Relaxed surfaces of NaSr2HSSeO9 (P3121)

Miller indices refer to the conventional cell with roughly a = 7.3 Å, c = 13.1 Å. A slab's termination, or an adsorbate's site, needn't be the most stable one. Unless it was free, the lattice is the bulk crystal's, which may come from another functional.

A (11-20) slab (9 H, 9 Na, 81 O, 9 S, 9 Se and 18 Sr atoms), relaxed in r2SCAN with the first 50 atoms held:
135
Lattice="12.639 0 0 0 13.1488 0 0 0 26.3322" pbc="T T F"
O 5.574 3.415 11.335
Na 0 4.383 11.261
O 7.065 5.351 11.335
O 9.779 9.733 11.349
O 2.86 12.181 11.349
O 9.133 3.289 11.669
O 3.506 5.477 11.669
O 4.423 0.775 12.051
O 8.216 7.991 12.051
S 3.208 0 12.41
O 7.433 1.249 12.4
O 5.206 7.517 12.4
S 9.431 8.766 12.41
O 1.008 10.015 12.426
O 11.631 11.9 12.426
Sr 3.868 10.008 12.475
Sr 8.771 11.906 12.475
O 2.114 0.968 12.64
O 10.525 7.798 12.64
Se 8.729 2.191 12.816
Se 3.91 6.574 12.816
O 9.924 1.094 13.039
Sr 3.594 3.14 12.95
Sr 9.045 5.625 12.95
O 2.715 7.672 13.039
O 0.918 3.608 13.279
O 11.721 5.158 13.279
Se 0 10.957 13.34
O 6.32 10.957 13.264
Sr 12.364 1.242 13.547
Sr 0.275 7.523 13.547
O 9.135 9.541 13.642
O 3.504 12.374 13.642
Na 5.711 0 13.856
Na 6.928 8.766 13.856
O 8.441 3.134 14.146
O 4.198 5.632 14.146
H 6.338 2.191 14.196
S 0 4.383 14.152
H 6.301 6.574 14.196
H 6.32 10.957 14.229
O 11.848 9.86 14.264
O 0.791 12.055 14.264
O 5.503 2.191 14.678
O 7.136 6.574 14.678
Na 6.32 4.383 14.909
O 11.893 3.415 14.984
O 0.746 5.351 14.984
O 3.46 9.733 14.997
O 9.179 12.181 14.997
O 3.397 9.715 7.707
O 9.242 12.2 7.707
O 2.3 3.405 7.999
O 10.339 5.36 7.999
O 10.664 0.919 8.379
O 1.975 7.847 8.379
S 9.512 0.059 8.731
S 3.127 8.707 8.731
O 7.401 10.042 8.907
Sr 10.07 10.099 8.911
Sr 2.569 11.816 8.911
O 5.238 11.873 8.907
O 8.368 0.984 8.969
O 3.916 1.434 9.001
O 8.723 7.332 9.001
O 4.271 7.782 8.969
O 1.363 1.041 9.097
Se 2.491 2.253 9.144
Se 10.148 6.513 9.144
O 11.276 7.725 9.097
Sr 9.904 3.149 9.365
Sr 2.735 5.617 9.365
O 0 10.957 9.403
O 7.23 3.584 9.623
O 5.409 5.181 9.623
Se 6.32 10.957 9.744
Na 12.062 0.073 10.033
Na 0.577 8.693 10.033
O 2.798 9.443 10.006
O 9.841 12.472 10.006
Sr 6.127 1.187 10.077
Sr 6.512 7.579 10.077
H 0 10.957 10.37
H 0.058 2.178 10.497
S 6.32 4.383 10.477
H 12.581 6.588 10.497
O 2.382 3.12 10.562
O 10.257 5.646 10.562
O 5.546 9.851 10.684
O 7.093 12.064 10.684
O 11.839 2.282 10.929
O 0.8 6.484 10.929
O 2.878 3.067 15.378
O 9.761 5.699 15.378
O 10.756 0.801 15.625
O 1.883 7.965 15.625
S 9.566 0.014 16.043
S 3.073 8.752 16.043
O 1.139 1.098 16.103
O 11.5 7.668 16.103
O 7.374 10.075 16.142
Sr 10.147 10.07 16.12
Sr 2.492 11.845 16.12
O 5.265 11.839 16.142
O 8.467 0.981 16.284
O 4.172 7.785 16.284
Sr 9.819 3.278 16.505
Sr 2.82 5.488 16.505
Se 2.372 2.093 16.602
Se 10.267 6.673 16.602
O 3.544 1.002 17.041
Sr 6.062 1.263 17.047
O 7.315 3.693 16.953
O 5.324 5.073 16.953
Sr 6.577 7.503 17.047
O 9.095 7.764 17.041
Se 6.32 10.957 17.111
O 2.729 9.523 17.249
O 0 10.957 17.218
O 9.91 12.391 17.249
H 12.279 2.524 17.366
H 0.36 6.241 17.366
Na 12 0.241 17.553
Na 0.639 8.525 17.553
O 1.951 3.119 17.8
O 10.688 5.647 17.8
S 6.32 4.383 17.855
O 11.545 2.525 17.992
O 1.094 6.241 17.992
O 5.602 9.79 18.001
O 7.037 12.125 18.001
H 0 10.957 18.183
O 5.66 3.331 18.63
O 6.979 5.435 18.63
Na 0 4.383 18.753

A (10-12) slab (9 H, 9 Na, 81 O, 9 S, 9 Se and 18 Sr atoms), relaxed in r2SCAN with the first 47 atoms held:
135
Lattice="7.2971 0 0 0 18.2383 0 0 0 28.8338" pbc="T T F"
O 7.236 16.369 12.022
O 3.587 1.37 12.256
Sr 2.989 13.345 12.439
Na 3.298 5.522 12.46
O 1.111 0.779 12.647
O 1.842 3.428 12.836
O 6.732 10.13 12.872
H 7.286 14.232 12.885
O 5.517 6.699 13.037
Se 2.258 1.851 13.117
O 4.439 9.544 13.203
O 2.721 15.877 13.218
Sr 6.04 0.346 13.313
Sr 1.916 9.063 13.307
O 5.142 11.884 13.284
O 0.471 13.654 13.487
S 5.5 10.483 13.623
O 5.73 2.937 13.752
O 2.481 11.546 14.095
O 0.057 5.341 14.226
O 4.425 14.585 14.284
O 2.706 6.68 14.417
H 3.67 6.68 14.417
Se 6.431 6.68 14.417
Na 0.702 15.799 14.417
S 3.593 15.799 14.417
O 4.425 17.014 14.55
O 0.057 8.02 14.607
O 2.481 1.814 14.739
O 5.73 10.423 15.082
S 5.5 2.877 15.211
O 0.471 17.945 15.347
O 5.142 1.476 15.549
Sr 1.916 4.297 15.526
Sr 6.04 13.015 15.521
O 4.439 3.816 15.631
O 2.721 15.722 15.616
Se 2.258 11.51 15.717
O 5.517 6.661 15.797
H 7.286 17.366 15.949
O 6.732 3.231 15.962
O 1.842 9.932 15.998
O 1.111 12.581 16.187
Sr 2.989 0.015 16.395
Na 3.298 7.839 16.374
O 3.587 11.99 16.578
O 7.236 15.229 16.812
O 4.727 5.657 7.823
O 0.127 5.481 7.999
Sr 6.783 17.771 8.022
O 3.266 14.644 8.197
H 3.811 17.699 8.248
O 0.851 14.257 8.279
O 4.538 0.07 8.415
O 6.171 7.889 8.407
O 6.712 2.016 8.489
Se 6.083 6.248 8.536
Na 0.405 9.561 8.594
O 2.118 11.096 8.647
O 1.747 16.493 8.61
Sr 2.539 4.988 8.835
Sr 5.557 13.551 8.844
S 1.986 15.013 8.822
H 0.377 11.833 9.177
O 2.047 7.469 9.251
O 6.767 11.634 9.455
O 6.236 15.976 9.531
O 0.961 0.708 9.729
Na 4.505 1.905 9.735
S 0.186 1.982 9.746
O 1.084 3.138 9.884
O 4.073 9.847 9.935
Se 3.016 11.074 10.003
O 5.916 6.039 10.186
O 3.859 12.482 10.207
O 2.08 14.846 10.317
O 3.99 4.031 10.646
S 1.803 7.321 10.684
O 6.533 1.981 10.896
O 1.451 5.903 10.988
O 0.728 8.23 11.145
Sr 5.493 8.371 11.083
Se 5.904 15.951 11.138
Sr 2.274 17.28 11.074
H 3.407 3.477 11.178
O 2.071 11.033 11.38
O 5.423 14.41 11.425
O 3.023 7.631 11.477
O 4.78 17.088 11.518
Na 7.092 12.083 11.701
Sr 6.719 4.38 11.8
Sr 6.719 8.98 17.034
Na 7.092 1.277 17.133
O 4.78 14.511 17.316
O 3.023 5.729 17.357
O 5.423 17.189 17.409
O 2.071 2.327 17.454
O 0.728 5.131 17.688
H 3.407 9.883 17.655
Se 5.904 15.648 17.696
Sr 5.493 4.989 17.751
O 1.451 7.457 17.846
Sr 2.274 14.318 17.76
O 6.533 11.379 17.938
S 1.803 6.039 18.15
O 3.99 9.329 18.187
O 2.08 16.753 18.517
O 3.859 0.879 18.627
O 5.916 7.321 18.648
Se 3.016 2.287 18.831
O 4.073 3.513 18.899
O 1.084 10.223 18.95
S 0.186 11.378 19.088
Na 4.505 11.455 19.098
O 0.961 12.652 19.104
O 6.236 15.623 19.303
O 6.767 1.726 19.378
O 2.047 5.892 19.582
H 0.377 1.527 19.657
Sr 2.539 8.372 19.999
S 1.986 16.585 20.012
Sr 5.557 18.048 19.99
O 2.118 2.264 20.187
Na 0.405 3.799 20.24
O 1.747 15.105 20.224
Se 6.083 7.112 20.297
O 6.712 11.344 20.344
O 6.171 5.471 20.427
O 4.538 13.291 20.419
H 3.811 13.899 20.586
O 3.266 16.955 20.637
O 0.851 17.341 20.555
O 0.127 7.879 20.834
Sr 6.783 13.827 20.812
O 4.727 7.703 21.011

A (10-10) slab (6 H, 6 Na, 54 O, 6 S, 6 Se and 12 Sr atoms), relaxed in r2SCAN with the first 35 atoms held:
90
Lattice="7.2971 0 0 0 13.1488 0 0 0 27.9332" pbc="T T F"
S 1.852 4.383 11.82
S 5.5 0 11.916
O 6.732 0.775 12.212
O 0.79 3.415 12.168
O 4.759 7.672 12.214
Sr 6.04 10.008 12.302
O 2.481 12.055 12.312
Sr 5.565 3.14 12.576
Se 5.906 6.574 12.618
O 2.082 5.351 12.913
O 7.236 7.517 12.906
O 5.142 12.374 13.131
O 5.49 5.632 13.914
O 1.868 1.249 14.02
O 2.721 7.991 14.109
O 3.705 3.289 14.237
O 0.471 10.957 14.211
O 4.425 9.733 14.282
Na 6.946 0 14.419
Sr 2.989 11.906 14.753
H 0.022 2.191 15.027
Se 2.782 2.191 15.027
O 6.354 2.191 15.027
H 7.286 6.574 15.009
Na 0.702 8.766 15.027
S 3.593 8.766 15.027
H 7.286 10.957 15.046
Sr 2.989 5.625 15.302
Na 6.946 4.383 15.636
O 3.705 1.094 15.818
O 0.471 6.574 15.844
O 4.425 7.798 15.773
O 2.721 9.541 15.946
O 1.868 3.134 16.035
O 5.49 11.9 16.141
O 5.871 1.644 7.289
Na 3.816 0.645 7.385
O 6.198 8.06 7.818
O 0.659 9.768 7.849
O 0.286 3.698 7.914
O 4.529 11.706 7.966
Se 6.612 2.496 8.481
H 3.458 6.685 8.49
S 7.162 8.828 8.647
Na 4.273 9.464 8.551
Sr 6.816 12.053 8.597
H 3.953 11.838 8.729
Sr 6.366 5.773 9.037
O 3.004 1.792 9.083
Na 3.079 4.09 9.155
O 3.938 6.412 9.279
O 0.104 1.341 9.362
H 3.895 1.893 9.441
O 0.722 7.825 9.352
O 5.535 3.304 9.465
O 6.369 9.621 9.641
O 1.729 11.838 9.86
O 1.478 5.16 10.607
O 3.579 10.035 10.783
O 5.754 12.182 10.829
Se 2.234 10.932 11.141
Sr 1.896 1.193 11.165
O 6.091 5.479 11.414
Sr 2.381 7.495 11.352
O 3.085 3.617 11.512
O 4.447 0.973 11.578
O 1.145 9.796 11.602
O 5.16 5.059 16.919
O 2.113 12.29 17.127
O 7.143 9.959 17.175
Sr 5.62 1.194 17.459
Se 5.869 10.997 17.496
O 2.316 5.557 17.661
Sr 5.975 7.463 17.759
O 6.772 3.555 17.933
O 4.678 9.952 17.945
O 0.864 0.929 18.23
S 5.524 4.352 18.187
Sr 2.205 9.927 18.386
S 2.01 13.126 18.366
O 4.473 3.354 18.51
O 3.209 0.835 18.557
Sr 1.965 3.241 18.648
O 6.183 12.075 18.665
O 0.966 7.637 18.828
O 3.536 7.598 18.95
Se 2.241 6.57 18.972
O 5.742 5.34 19.231
O 1.855 12.19 19.484
O 2.093 5.54 20.222

A (0001) slab (3 H, 3 Na, 27 O, 3 S, 3 Se and 6 Sr atoms), relaxed in r2SCAN with the first 17 atoms held:
45
Lattice="7.2971 0 0 -3.6486 6.3195 0 0 0 28.4226" pbc="T T F"
O 3.705 0.791 11.957
O 0.79 2.86 12.083
O 3.084 3.504 12.275
S 1.852 3.208 13.051
Na 3.298 5.711 13.051
O 1.493 4.423 13.826
O 2.082 2.114 14.018
O -1.168 3.604 14.144
O 5.49 1.114 14.299
Sr -0.66 6.045 14.293
H -0.011 0.019 15.242
Se -1.391 2.409 15.242
O -3.177 5.503 15.242
O -0.061 2.122 16.185
Sr 2.392 3.594 16.191
O 4.759 2.813 16.34
O 0.777 5.574 16.466
O 5.356 1.923 7.56
O -1.988 4.366 7.858
S 5.392 3.06 8.471
Na -0.139 0.693 8.554
O -0.632 2.877 9.312
O 4.261 2.949 9.499
Sr 1.898 3.81 9.914
O 0.059 5.441 9.874
O 1.77 0.991 10.062
H -3.596 6.249 10.773
O 2.736 6.227 10.783
Se -0.881 6.288 10.871
Sr 5.564 2.367 11.502
O -1.764 5.306 11.916
O 2.676 0.872 16.879
Na 0.546 0.039 17.326
S 0.036 6.307 17.505
O 4.542 0.775 18.414
O -0.724 5.349 18.383
Sr -1.202 2.859 18.47
O 3.933 4.468 18.721
O 1.641 3.159 18.827
O 0.018 1.051 19.536
Se 2.737 4.001 19.766
H 6.686 0.389 19.86
Sr 2.274 0.857 20.023
O 2.059 5.22 20.587
O 3.413 2.868 20.773
